Relaxed structures from a DFT study of an adlayer of Cp on Si-terminated C49-TiSi2(021) (axes a < c < b)

They can include metastable forms and reference structures, such as a clean host or a free molecule. Learned potentials proposed many of the starting structures, and made any amorphous part.

A slab (C30H30Si60Ti30), relaxed in rev-vdW-DF2 with the first 50 atoms held:
150
Lattice="11.7086 0 0 -1.6479 11.592 0 0 0 27.5" pbc="T T F"
Si 1.822 2.099 6
Si 10.859 4.418 6
Si 8.188 6.736 6
Si 5.517 9.055 6
Si 2.845 11.373 6
Si 8.806 2.053 6.371
Si 6.135 4.371 6.371
Si 3.464 6.689 6.371
Si 0.793 9.008 6.371
Si 9.83 11.326 6.371
Ti 7.108 0.096 7.026
Ti 4.437 2.414 7.026
Ti 1.766 4.732 7.026
Ti -0.906 7.051 7.026
Ti 8.132 9.369 7.026
Ti 11.299 2.226 7.299
Ti 8.627 4.544 7.299
Ti 5.956 6.863 7.299
Ti 3.285 9.181 7.299
Ti 0.614 11.499 7.299
Si 9.6 0.269 7.954
Si 6.929 2.587 7.954
Si 4.258 4.906 7.954
Si 1.586 7.224 7.954
Si -1.085 9.543 7.954
Si 4.876 0.222 8.325
Si 2.205 2.541 8.325
Si -0.466 4.859 8.325
Si 8.571 7.177 8.325
Si 5.9 9.496 8.325
Si 0.732 0.844 9.162
Si 9.77 3.162 9.162
Si 7.098 5.481 9.162
Si 4.427 7.799 9.162
Si 1.756 10.117 9.162
Si 7.717 0.797 9.533
Si 5.045 3.115 9.533
Si 2.374 5.434 9.533
Si -0.297 7.752 9.533
Si 8.74 10.07 9.533
Ti 3.347 1.158 10.188
Ti 0.676 3.477 10.188
Ti 9.713 5.795 10.188
Ti 7.042 8.114 10.188
Ti 4.371 10.432 10.188
Ti 10.209 0.97 10.46
Ti 7.538 3.289 10.46
Ti 4.866 5.607 10.46
Ti 2.195 7.926 10.46
Ti -0.476 10.244 10.46
Si 5.864 1.334 11.147
Si 3.175 3.662 11.117
Si 0.488 5.992 11.149
Si 9.549 8.293 11.126
Si 6.871 10.613 11.134
Si 1.135 1.308 11.503
Si 10.131 3.6 11.488
Si 7.476 5.88 11.477
Si 4.784 8.239 11.467
Si 2.142 10.547 11.486
Si 6.017 4.2 12.33
Si 3.3 6.541 12.3
Si 9.71 11.185 12.263
Si 8.705 1.916 12.369
Si 0.682 8.896 12.362
Si 7.609 8.73 12.742
Si 3.939 1.84 12.81
Si 1.263 4.165 12.813
Si 10.231 6.501 12.906
Si 4.999 11.073 12.91
Ti 5.817 6.706 13.166
Ti 11.242 2.183 13.293
Ti 8.545 4.458 13.328
Ti 3.237 9.094 13.313
Ti 0.571 11.44 13.295
Ti 6.494 2.049 13.637
Ti 3.808 4.362 13.571
Ti 1.08 6.729 13.626
Ti 10.14 9.057 13.637
Ti 7.545 11.298 13.636
Si 4.687 0.034 14.264
Si 2.121 2.45 14.308
Si -0.634 4.649 14.271
Si 8.159 6.898 14.298
Si 5.755 9.105 14.267
Si 11.701 0.01 14.569
Si 3.59 6.803 14.617
Si 8.903 2.119 14.814
Si 6.212 4.498 14.806
Si 0.859 9.115 14.793
H 6.379 1.511 15.645
H 0.492 6.639 15.608
C 8.912 10.293 15.633
C 9.309 8.844 15.665
C 7.415 10.419 15.677
C 5.468 0.859 15.883
C 0.08 5.597 15.854
C 8.035 8.03 15.86
C 6.833 9.024 15.874
H 1.983 4.44 16.273
H 3.934 2.465 16.383
H 10.106 8.635 16.389
H 7.052 11.194 16.362
H 9.778 6.424 16.549
H 5.04 10.621 16.505
H 9.344 10.838 16.506
H 2.272 9.941 16.567
C 4.474 1.585 16.72
H -0.116 2.217 16.663
C 9.327 2.441 16.74
H 9.293 3.544 16.735
C 1.037 4.8 16.663
C 1.279 9.475 16.694
C 6.038 4.552 16.823
C 10.65 5.829 16.795
H 8.022 7.442 16.785
H 6.235 8.89 16.791
C 4.287 11.348 16.778
H 3.774 4.776 16.95
H 6.084 3.464 16.997
H 0.063 11.37 17.043
C 10.659 1.915 17.131
C 4.751 5.147 17.246
H 1.97 7.401 17.352
C 0.305 10.362 17.38
H 8.119 5.123 17.542
C 1.331 8.262 17.546
C 7.052 5.325 17.573
C 8.395 1.81 17.71
H 7.324 1.99 17.76
C 4.356 0.955 17.923
C 0.506 4.574 17.897
C 10.915 5.205 17.976
C 3.61 11.416 17.959
C 4.994 6.193 18.089
C 10.508 1.057 18.183
C 6.425 6.297 18.299
C 9.103 0.99 18.54
C -0.174 9.717 18.483
H 4.241 6.832 18.552
C 0.462 8.416 18.586
H 11.311 0.522 18.692
H 3.686 1.246 18.731
H 0.971 3.995 18.695
H 10.257 5.175 18.845
H 3.707 10.716 18.789
H 6.91 7.032 18.943
H -0.916 10.101 19.184
H 8.686 0.381 19.342
H 0.268 7.684 19.368

A slab (C30H30Si60Ti30), relaxed in rev-vdW-DF2 with the first 50 atoms held:
150
Lattice="11.7086 0 0 -1.6479 11.592 0 0 0 27.5" pbc="T T F"
Si 1.822 2.099 6
Si 10.859 4.418 6
Si 8.188 6.736 6
Si 5.517 9.055 6
Si 2.845 11.373 6
Si 8.806 2.053 6.371
Si 6.135 4.371 6.371
Si 3.464 6.689 6.371
Si 0.793 9.008 6.371
Si 9.83 11.326 6.371
Ti 7.108 0.096 7.026
Ti 4.437 2.414 7.026
Ti 1.766 4.732 7.026
Ti -0.906 7.051 7.026
Ti 8.132 9.369 7.026
Ti 11.299 2.226 7.299
Ti 8.627 4.544 7.299
Ti 5.956 6.863 7.299
Ti 3.285 9.181 7.299
Ti 0.614 11.499 7.299
Si 9.6 0.269 7.954
Si 6.929 2.587 7.954
Si 4.258 4.906 7.954
Si 1.586 7.224 7.954
Si -1.085 9.543 7.954
Si 4.876 0.222 8.325
Si 2.205 2.541 8.325
Si -0.466 4.859 8.325
Si 8.571 7.177 8.325
Si 5.9 9.496 8.325
Si 0.732 0.844 9.162
Si 9.77 3.162 9.162
Si 7.098 5.481 9.162
Si 4.427 7.799 9.162
Si 1.756 10.117 9.162
Si 7.717 0.797 9.533
Si 5.045 3.115 9.533
Si 2.374 5.434 9.533
Si -0.297 7.752 9.533
Si 8.74 10.07 9.533
Ti 3.347 1.158 10.188
Ti 0.676 3.477 10.188
Ti 9.713 5.795 10.188
Ti 7.042 8.114 10.188
Ti 4.371 10.432 10.188
Ti 10.209 0.97 10.46
Ti 7.538 3.289 10.46
Ti 4.866 5.607 10.46
Ti 2.195 7.926 10.46
Ti -0.476 10.244 10.46
Si 5.861 1.339 11.186
Si 3.204 3.656 11.165
Si 0.475 6.001 11.18
Si 9.553 8.271 11.159
Si 6.864 10.626 11.167
Si 1.129 1.311 11.427
Si 10.139 3.635 11.438
Si 4.796 8.232 11.442
Si 7.492 5.89 11.473
Si 2.136 10.541 11.488
Si 8.687 1.912 12.298
Si 6.046 4.222 12.349
Si 3.325 6.533 12.308
Si 9.719 11.239 12.316
Si 0.685 8.847 12.37
Si 7.616 8.734 12.735
Si 1.263 4.2 12.826
Si 3.981 1.811 12.983
Si 4.978 11.095 13.042
Ti 11.222 2.182 13.079
Si 10.229 6.492 13.093
Ti 5.831 6.749 13.149
Ti 0.507 11.514 13.21
Ti 8.617 4.457 13.296
Ti 3.309 9.055 13.274
Ti 3.859 4.426 13.609
Ti 1.174 6.726 13.636
Ti 10.177 9.127 13.583
Ti 6.544 2.114 13.663
Ti 7.572 11.367 13.705
Si 1.937 2.374 14.217
Si -0.587 4.465 14.345
Si 5.741 9.104 14.29
Si 8.012 6.752 14.43
Si 2.877 11.409 14.363
Si 9.059 2.251 14.594
Si 1.131 9.515 14.648
Si 0.075 0.265 14.777
Si 6.363 4.632 14.835
Si 3.607 6.845 14.751
C 9.151 8.942 15.344
H 10.174 8.55 15.595
C 8.921 10.406 15.618
H 5.816 2.397 15.67
C 7.415 10.523 15.694
H 1.178 6.504 15.841
C 8.011 8.123 15.841
C 6.815 9.124 15.881
C 1.222 2.662 16.01
C 0.162 3.814 16.124
C 4.627 0.557 16.208
C 5.837 1.401 16.153
H 3.665 1.093 16.257
C 0.54 7.284 16.298
C 0.462 1.372 16.418
C 0.966 8.701 16.431
H 7.041 11.294 16.374
H 7.452 3.411 16.571
H 0.605 4.696 16.607
H 5.154 6.453 16.561
H 9.377 10.672 16.597
H 2.021 2.86 16.747
C 4.084 6.672 16.712
H 2.038 8.751 16.711
C 6.923 4.346 16.815
H 3.228 4.567 16.763
H 8.163 7.691 16.839
H 6.238 8.998 16.809
C 10.785 3.201 16.939
H 8.761 5.659 16.859
H 1.082 0.693 17.031
C 6.737 0.947 17.085
C 10.967 1.869 17.117
C 3.285 5.544 17.241
C -0.495 7.052 17.165
H 7.72 1.37 17.284
H 9.941 3.766 17.341
H 10.716 6.101 17.339
C 3.248 11.199 17.297
C 7.849 5.356 17.366
C 0.065 9.259 17.451
H 4.343 8.727 17.646
H 10.29 1.224 17.684
C 3.864 7.753 17.695
H 2.548 10.454 17.662
H 5.073 3.485 17.827
H 0.097 10.288 17.807
C 4.507 11.429 17.788
C 5.894 4.196 17.866
C -0.786 8.274 17.877
C 2.625 5.945 18.367
C 7.38 5.79 18.572
H 10.142 8.382 18.63
H 4.993 10.876 18.592
C 3.007 7.31 18.665
C 6.161 5.067 18.882
H 1.925 5.347 18.951
H 7.841 6.543 19.214
H 2.646 7.888 19.516
H 5.557 5.211 19.777

A slab (C30H30Si60Ti30), relaxed in rev-vdW-DF2 with the first 50 atoms held:
150
Lattice="11.7086 0 0 -1.6479 11.592 0 0 0 27.5" pbc="T T F"
Si 1.822 2.099 6
Si 10.859 4.418 6
Si 8.188 6.736 6
Si 5.517 9.055 6
Si 2.845 11.373 6
Si 8.806 2.053 6.371
Si 6.135 4.371 6.371
Si 3.464 6.689 6.371
Si 0.793 9.008 6.371
Si 9.83 11.326 6.371
Ti 7.108 0.096 7.026
Ti 4.437 2.414 7.026
Ti 1.766 4.732 7.026
Ti -0.906 7.051 7.026
Ti 8.132 9.369 7.026
Ti 11.299 2.226 7.299
Ti 8.627 4.544 7.299
Ti 5.956 6.863 7.299
Ti 3.285 9.181 7.299
Ti 0.614 11.499 7.299
Si 9.6 0.269 7.954
Si 6.929 2.587 7.954
Si 4.258 4.906 7.954
Si 1.586 7.224 7.954
Si -1.085 9.543 7.954
Si 4.876 0.222 8.325
Si 2.205 2.541 8.325
Si -0.466 4.859 8.325
Si 8.571 7.177 8.325
Si 5.9 9.496 8.325
Si 0.732 0.844 9.162
Si 9.77 3.162 9.162
Si 7.098 5.481 9.162
Si 4.427 7.799 9.162
Si 1.756 10.117 9.162
Si 7.717 0.797 9.533
Si 5.045 3.115 9.533
Si 2.374 5.434 9.533
Si -0.297 7.752 9.533
Si 8.74 10.07 9.533
Ti 3.347 1.158 10.188
Ti 0.676 3.477 10.188
Ti 9.713 5.795 10.188
Ti 7.042 8.114 10.188
Ti 4.371 10.432 10.188
Ti 10.209 0.97 10.46
Ti 7.538 3.289 10.46
Ti 4.866 5.607 10.46
Ti 2.195 7.926 10.46
Ti -0.476 10.244 10.46
Si 5.864 1.334 11.147
Si 3.175 3.662 11.117
Si 0.488 5.992 11.149
Si 9.549 8.293 11.126
Si 6.871 10.614 11.134
Si 1.135 1.308 11.503
Si 10.131 3.6 11.488
Si 7.476 5.88 11.477
Si 4.783 8.239 11.467
Si 2.142 10.546 11.486
Si 6.016 4.2 12.33
Si 3.3 6.541 12.301
Si 9.71 11.185 12.263
Si 8.705 1.916 12.369
Si 0.682 8.895 12.363
Si 7.609 8.73 12.742
Si 3.939 1.839 12.81
Si 1.263 4.164 12.814
Si 10.23 6.501 12.906
Si 4.999 11.072 12.911
Ti 5.817 6.706 13.167
Ti 11.241 2.183 13.294
Ti 8.544 4.458 13.328
Ti 3.237 9.093 13.314
Ti 0.571 11.44 13.295
Ti 6.493 2.048 13.636
Ti 3.808 4.361 13.571
Ti 1.079 6.728 13.627
Ti 10.14 9.057 13.638
Ti 7.545 11.299 13.636
Si 4.686 0.033 14.264
Si 2.121 2.449 14.31
Si -0.637 4.648 14.27
Si 8.16 6.899 14.296
Si 5.756 9.104 14.267
Si 11.701 0.011 14.569
Si 3.589 6.802 14.618
Si 8.901 2.119 14.815
Si 6.21 4.496 14.805
Si 0.857 9.115 14.794
H 6.378 1.509 15.645
H 0.483 6.64 15.607
C 8.914 10.295 15.635
C 9.312 8.846 15.668
C 7.417 10.421 15.678
C 5.469 0.855 15.883
C 0.073 5.596 15.854
C 8.038 8.031 15.858
C 6.836 9.025 15.874
H 1.979 4.444 16.27
H 3.934 2.456 16.392
H 10.107 8.638 16.395
H 7.054 11.195 16.363
H 5.044 10.615 16.495
H 9.345 10.842 16.507
H 9.772 6.42 16.551
H 2.273 9.931 16.57
C 4.476 1.576 16.726
H -0.125 2.217 16.674
C 9.318 2.442 16.743
H 9.282 3.545 16.739
C 1.034 4.802 16.661
C 1.275 9.475 16.696
C 6.033 4.55 16.822
C 10.644 5.827 16.796
H 8.024 7.443 16.783
H 6.239 8.889 16.791
C 4.291 11.341 16.773
H 3.768 4.743 16.943
H 6.094 3.463 16.998
H 0.077 11.383 17.037
C 10.648 1.915 17.139
C 4.738 5.13 17.237
H 1.942 7.395 17.361
C 0.309 10.374 17.377
H 8.105 5.152 17.542
C 7.035 5.341 17.569
C 1.312 8.264 17.551
C 8.382 1.809 17.71
H 7.311 1.989 17.757
C 4.363 0.942 17.927
C 0.506 4.575 17.896
C 10.913 5.204 17.977
C 3.618 11.404 17.956
C 4.965 6.187 18.073
C 10.493 1.056 18.19
C 6.394 6.312 18.285
C 9.088 0.989 18.542
H 4.202 6.818 18.53
C -0.179 9.737 18.481
C 0.443 8.43 18.589
H 11.293 0.519 18.7
H 3.695 1.23 18.738
H 0.973 3.997 18.694
H 10.256 5.173 18.847
H 3.718 10.701 18.784
H 6.867 7.059 18.924
H -0.918 10.13 19.18
H 8.667 0.379 19.341
H 0.239 7.702 19.373

A slab (C30H30Si60Ti30), relaxed in rev-vdW-DF2 with the first 50 atoms held:
150
Lattice="11.7086 0 0 -1.6479 11.592 0 0 0 27.5" pbc="T T F"
Si 1.822 2.099 6
Si 10.859 4.418 6
Si 8.188 6.736 6
Si 5.517 9.055 6
Si 2.845 11.373 6
Si 8.806 2.053 6.371
Si 6.135 4.371 6.371
Si 3.464 6.689 6.371
Si 0.793 9.008 6.371
Si 9.83 11.326 6.371
Ti 7.108 0.096 7.026
Ti 4.437 2.414 7.026
Ti 1.766 4.732 7.026
Ti -0.906 7.051 7.026
Ti 8.132 9.369 7.026
Ti 11.299 2.226 7.299
Ti 8.627 4.544 7.299
Ti 5.956 6.863 7.299
Ti 3.285 9.181 7.299
Ti 0.614 11.499 7.299
Si 9.6 0.269 7.954
Si 6.929 2.587 7.954
Si 4.258 4.906 7.954
Si 1.586 7.224 7.954
Si -1.085 9.543 7.954
Si 4.876 0.222 8.325
Si 2.205 2.541 8.325
Si -0.466 4.859 8.325
Si 8.571 7.177 8.325
Si 5.9 9.496 8.325
Si 0.732 0.844 9.162
Si 9.77 3.162 9.162
Si 7.098 5.481 9.162
Si 4.427 7.799 9.162
Si 1.756 10.117 9.162
Si 7.717 0.797 9.533
Si 5.045 3.115 9.533
Si 2.374 5.434 9.533
Si -0.297 7.752 9.533
Si 8.74 10.07 9.533
Ti 3.347 1.158 10.188
Ti 0.676 3.477 10.188
Ti 9.713 5.795 10.188
Ti 7.042 8.114 10.188
Ti 4.371 10.432 10.188
Ti 10.209 0.97 10.46
Ti 7.538 3.289 10.46
Ti 4.866 5.607 10.46
Ti 2.195 7.926 10.46
Ti -0.476 10.244 10.46
Si 5.881 1.322 11.121
Si 3.169 3.681 11.108
Si 9.546 8.291 11.132
Si 6.864 10.611 11.137
Si 0.489 5.985 11.157
Si 1.1 1.279 11.483
Si 10.133 3.588 11.492
Si 7.482 5.887 11.476
Si 4.77 8.24 11.462
Si 2.144 10.536 11.48
Si 6.022 4.215 12.321
Si 3.295 6.524 12.299
Si 9.691 11.163 12.267
Si 8.695 1.917 12.378
Si 0.674 8.876 12.352
Si 3.967 1.856 12.627
Si 7.599 8.727 12.748
Si 1.284 4.158 12.894
Si 10.228 6.496 12.912
Si 4.989 11.089 12.949
Ti 5.813 6.727 13.15
Ti 11.249 2.178 13.331
Ti 8.554 4.457 13.33
Ti 3.237 9.101 13.33
Ti 0.554 11.403 13.255
Ti 6.444 2.084 13.622
Ti 3.852 4.335 13.585
Ti 1.084 6.722 13.634
Ti 10.132 9.044 13.646
Ti 7.535 11.3 13.636
Si 4.599 0.093 14.185
Si 2.199 2.239 14.211
Si -0.645 4.649 14.289
Si 8.144 6.89 14.309
Si 5.734 9.126 14.271
Si 3.599 6.809 14.602
Si 10.039 11.585 14.581
Si 8.866 2.107 14.818
Si 6.267 4.61 14.799
Si 0.865 9.094 14.795
H 5.8 2.176 15.512
C 4.841 1.556 15.617
H 0.48 6.67 15.618
C 8.847 10.287 15.624
C 3.598 2.47 15.717
H 3.921 3.551 15.718
C 9.244 8.837 15.659
C 7.343 10.401 15.663
C 0.07 5.626 15.864
C 7.976 8.016 15.871
C 6.772 9.007 15.884
H 2.007 4.545 16.286
H 6.953 11.184 16.323
H 10.049 8.635 16.376
H 9.246 10.839 16.507
H 9.747 6.406 16.553
H 2.15 10.156 16.554
H 9.307 3.491 16.742
C 1.03 4.828 16.661
C 1.318 9.447 16.709
C 4.84 0.773 16.844
H -0.184 2.065 16.782
C 9.279 2.389 16.763
C 6.012 4.646 16.837
C 10.634 5.833 16.798
H 7.973 7.432 16.799
H 6.164 8.892 16.796
C 2.963 2.067 16.983
H 5.849 3.566 17.004
H 3.828 5.315 17.023
H 5.628 0.067 17.11
C 10.561 1.806 17.216
H 2.537 7.588 17.212
H -0.327 10.94 17.209
C 4.865 5.464 17.311
H 2.038 2.495 17.361
C 1.708 8.242 17.479
C 0.183 10.015 17.478
C 3.692 1.06 17.596
H 8.167 4.776 17.57
C 7.157 5.166 17.625
C 8.274 1.802 17.681
H 7.211 2.035 17.671
C 0.495 4.576 17.89
C 10.898 5.191 17.971
C 5.309 6.381 18.22
C 10.323 0.949 18.255
C 6.732 6.191 18.419
H 3.411 0.557 18.52
C 8.9 0.943 18.539
C 0.869 8.106 18.546
C -0.08 9.205 18.544
H 0.964 4.009 18.695
H 4.692 7.118 18.735
H 11.074 0.371 18.797
H 10.235 5.137 18.835
H 7.353 6.774 19.1
H 8.419 0.348 19.315
H 0.895 7.303 19.281
H -0.879 9.343 19.274

A slab (C35H35Si60Ti30), relaxed in rev-vdW-DF2 with the first 50 atoms held:
160
Lattice="11.7086 0 0 -1.6479 11.592 0 0 0 27.5" pbc="T T F"
Si 1.822 2.099 6
Si 10.859 4.418 6
Si 8.188 6.736 6
Si 5.517 9.055 6
Si 2.845 11.373 6
Si 8.806 2.053 6.371
Si 6.135 4.371 6.371
Si 3.464 6.689 6.371
Si 0.793 9.008 6.371
Si 9.83 11.326 6.371
Ti 7.108 0.096 7.026
Ti 4.437 2.414 7.026
Ti 1.766 4.732 7.026
Ti -0.906 7.051 7.026
Ti 8.132 9.369 7.026
Ti 11.299 2.226 7.299
Ti 8.627 4.544 7.299
Ti 5.956 6.863 7.299
Ti 3.285 9.181 7.299
Ti 0.614 11.499 7.299
Si 9.6 0.269 7.954
Si 6.929 2.587 7.954
Si 4.258 4.906 7.954
Si 1.586 7.224 7.954
Si -1.085 9.543 7.954
Si 4.876 0.222 8.325
Si 2.205 2.541 8.325
Si -0.466 4.859 8.325
Si 8.571 7.177 8.325
Si 5.9 9.496 8.325
Si 0.732 0.844 9.162
Si 9.77 3.162 9.162
Si 7.098 5.481 9.162
Si 4.427 7.799 9.162
Si 1.756 10.117 9.162
Si 7.717 0.797 9.533
Si 5.045 3.115 9.533
Si 2.374 5.434 9.533
Si -0.297 7.752 9.533
Si 8.74 10.07 9.533
Ti 3.347 1.158 10.188
Ti 0.676 3.477 10.188
Ti 9.713 5.795 10.188
Ti 7.042 8.114 10.188
Ti 4.371 10.432 10.188
Ti 10.209 0.97 10.46
Ti 7.538 3.289 10.46
Ti 4.866 5.607 10.46
Ti 2.195 7.926 10.46
Ti -0.476 10.244 10.46
Si 9.555 8.296 11.147
Si 6.87 10.612 11.127
Si 5.842 1.362 11.155
Si 3.185 3.658 11.159
Si 0.506 5.977 11.15
Si 10.111 3.62 11.445
Si 2.157 10.525 11.45
Si 1.1 1.254 11.48
Si 7.47 5.918 11.469
Si 4.821 8.265 11.459
Si 8.643 1.902 12.29
Si 6.02 4.26 12.34
Si 3.338 6.529 12.26
Si 0.704 8.849 12.324
Si 9.691 11.167 12.403
Si 7.631 8.79 12.822
Si 4.964 11.152 12.792
Si 3.949 1.796 12.94
Si 1.283 4.103 12.945
Si 10.276 6.469 12.936
Ti 11.166 2.221 13.204
Ti 5.856 6.841 13.219
Ti 3.245 9.069 13.243
Ti 0.631 11.345 13.227
Ti 8.538 4.471 13.268
Ti 3.851 4.385 13.605
Ti 1.136 6.699 13.584
Ti 10.251 8.986 13.588
Ti 7.456 11.362 13.639
Ti 6.467 2.164 13.678
Si 5.707 9.357 14.198
Si 1.954 2.16 14.314
Si 11.035 4.612 14.25
Si 8.279 6.97 14.3
Si 3.081 11.439 14.252
Si 3.557 6.787 14.55
Si 0.251 0.341 14.632
Si 8.934 2.222 14.575
Si 6.261 4.733 14.776
Si 0.898 9.06 14.81
H 8.424 9.648 15.387
H 5.503 2.551 15.638
C 8.527 10.656 15.797
C 5.145 0.366 16.07
H 10.117 5.68 16.103
C 5.855 1.659 16.186
C 2.129 2.545 16.215
C -0.673 5.064 16.151
C 8.291 7.395 16.208
H 6.424 11.147 16.238
H 3.048 4.623 16.308
H 4.089 0.615 16.372
H 1.079 2.9 16.362
H 0.832 6.776 16.375
H 6.079 7.892 16.438
C 9.793 11.19 16.356
C 7.477 11.382 16.353
H 8.161 6.332 16.568
H 3.498 8.251 16.579
H 1.808 10.33 16.603
H -1.14 10.465 16.599
C 3.014 3.62 16.737
C 6.217 4.836 16.775
C 0.431 5.842 16.77
C 7.092 8.07 16.782
C 1.477 9.292 16.762
H 10.097 3.15 16.939
H 5.715 3.854 16.881
H 10.459 7.62 16.949
C 9.417 7.91 17.048
H 1.905 0.439 17.092
C 10.818 3.943 17.1
C 2.347 1.426 17.174
C 2.611 8.428 17.186
C 4.057 11.154 17.179
C 11.027 0.599 17.335
C 9.667 0.727 17.295
C 6.626 1.645 17.322
H 8.345 4.202 17.328
H 4.338 6.045 17.257
H 3.801 10.129 17.416
C 7.46 4.774 17.596
C 5.343 5.753 17.555
H 7.187 2.482 17.728
C 6.521 0.355 17.933
H 9.082 1.413 17.901
C 3.576 3.205 17.913
C 0.78 5.254 17.948
C 7.466 8.77 17.892
H 0 1.177 17.953
C 0.585 9.268 17.957
C 8.891 8.658 18.063
H -0.332 9.837 18.07
C 3.156 1.854 18.186
C -0.044 4.084 18.158
C 2.402 7.976 18.454
H 4.217 3.796 18.563
H 1.553 5.597 18.631
H 6.792 9.308 18.56
C 5.958 6.074 18.728
C 7.275 5.478 18.754
H 7.028 0.051 18.85
C 1.141 8.5 18.934
H 9.454 9.108 18.881
H 3.472 1.257 19.043
H 0.025 3.423 19.023
H 3.08 7.339 19.023
H 5.548 6.71 19.513
H 8.008 5.597 19.551
H 0.714 8.314 19.919

A slab (C35H35Si60Ti30), relaxed in rev-vdW-DF2 with the first 50 atoms held:
160
Lattice="11.7086 0 0 -1.6479 11.592 0 0 0 27.5" pbc="T T F"
Si 1.822 2.099 6
Si 10.859 4.418 6
Si 8.188 6.736 6
Si 5.517 9.055 6
Si 2.845 11.373 6
Si 8.806 2.053 6.371
Si 6.135 4.371 6.371
Si 3.464 6.689 6.371
Si 0.793 9.008 6.371
Si 9.83 11.326 6.371
Ti 7.108 0.096 7.026
Ti 4.437 2.414 7.026
Ti 1.766 4.732 7.026
Ti -0.906 7.051 7.026
Ti 8.132 9.369 7.026
Ti 11.299 2.226 7.299
Ti 8.627 4.544 7.299
Ti 5.956 6.863 7.299
Ti 3.285 9.181 7.299
Ti 0.614 11.499 7.299
Si 9.6 0.269 7.954
Si 6.929 2.587 7.954
Si 4.258 4.906 7.954
Si 1.586 7.224 7.954
Si -1.085 9.543 7.954
Si 4.876 0.222 8.325
Si 2.205 2.541 8.325
Si -0.466 4.859 8.325
Si 8.571 7.177 8.325
Si 5.9 9.496 8.325
Si 0.732 0.844 9.162
Si 9.77 3.162 9.162
Si 7.098 5.481 9.162
Si 4.427 7.799 9.162
Si 1.756 10.117 9.162
Si 7.717 0.797 9.533
Si 5.045 3.115 9.533
Si 2.374 5.434 9.533
Si -0.297 7.752 9.533
Si 8.74 10.07 9.533
Ti 3.347 1.158 10.188
Ti 0.676 3.477 10.188
Ti 9.713 5.795 10.188
Ti 7.042 8.114 10.188
Ti 4.371 10.432 10.188
Ti 10.209 0.97 10.46
Ti 7.538 3.289 10.46
Ti 4.866 5.607 10.46
Ti 2.195 7.926 10.46
Ti -0.476 10.244 10.46
Si 5.84 1.347 11.099
Si 3.158 3.67 11.122
Si 0.525 5.966 11.142
Si 9.548 8.297 11.114
Si 6.872 10.617 11.121
Si 1.088 1.276 11.504
Si 10.144 3.587 11.515
Si 7.493 5.954 11.505
Si 4.807 8.215 11.489
Si 2.167 10.563 11.497
Si 8.682 1.92 12.349
Si 6.01 4.237 12.276
Si 3.351 6.539 12.335
Si 0.701 8.861 12.335
Si 9.718 11.194 12.377
Si 3.917 1.828 12.748
Si 10.312 6.45 12.758
Si 7.637 8.798 12.806
Si 4.929 11.124 12.762
Si 1.221 4.112 12.981
Ti 8.529 4.491 13.312
Ti 5.923 6.792 13.349
Ti 3.232 9.098 13.306
Ti 0.557 11.395 13.267
Ti 11.214 2.128 13.383
Ti 6.445 2.033 13.556
Ti 3.78 4.346 13.552
Ti 1.109 6.687 13.614
Ti 10.157 8.995 13.568
Ti 7.467 11.344 13.604
Si 4.703 0.09 14.203
Si 8.515 7.038 14.217
Si 5.717 9.355 14.19
Si 2.091 2.182 14.301
Si 10.961 4.695 14.37
Si 6.147 4.442 14.619
Si 3.532 6.66 14.744
Si 0.823 9.093 14.745
Si 8.789 2.153 14.792
Si 9.823 11.353 14.856
H 0.228 6.82 15.504
H 6.817 11.26 15.587
H 6.508 7.372 15.705
H 3.097 3.942 15.804
C 6.346 10.247 15.831
C -0.206 5.832 15.919
H 2.904 9.276 15.908
C 2.932 2.837 15.97
H 5.171 2.43 16.118
C 5.865 6.679 16.251
H 8.22 9.1 16.393
C 1.904 9.328 16.397
H 4.296 11.094 16.385
H 1.722 4.848 16.53
H 9.547 6.879 16.507
H 1.351 0.007 16.639
C 4.195 2.324 16.577
C 4.47 6.926 16.577
C 7.23 9.429 16.692
C 5.143 10.485 16.688
H 1.915 11.563 16.737
C 8.833 2.11 16.752
C 10.433 6.346 16.839
H 4.169 7.96 16.782
H -0.876 8.977 16.75
C -1.329 11.224 16.77
H 9.432 1.18 16.866
H 0.863 2.777 16.933
H 7.325 5.147 16.925
C 0.769 5.233 16.854
C 6.297 5.515 16.893
C 1.925 2.595 17.054
H 10.474 3.626 17.183
H 1.748 7.202 17.186
C 1.799 10.579 17.174
H 6.819 1.169 17.264
C -1.316 9.825 17.273
C 1.727 8.261 17.405
C 7.554 1.932 17.491
C 9.504 3.223 17.461
C 4.135 5.89 17.558
C 5.215 5.062 17.73
C 11.348 0.382 17.858
H 11.223 1.458 17.89
C 3.953 1.926 17.855
C 6.605 9.193 17.88
C 5.312 9.84 17.876
C 2.54 2.053 18.137
C 0.334 5.362 18.138
H 3.182 5.808 18.075
C 10.788 6.079 18.124
H 5.255 4.199 18.384
C 7.535 2.79 18.547
C 8.735 3.604 18.519
C 9.809 9.779 18.5
C 1.587 10.275 18.483
H 4.702 1.548 18.553
C 1.531 8.831 18.625
H 7.008 8.605 18.704
H 4.581 9.813 18.685
C 9.373 11.112 18.863
H 2.038 1.724 19.048
H 0.856 5.01 19.029
H 10.213 6.357 19.006
H 9.69 8.886 19.114
H 8.968 4.39 19.235
H 6.759 2.854 19.309
H 1.452 10.988 19.296
H 1.349 8.296 19.557
H 8.878 11.384 19.796
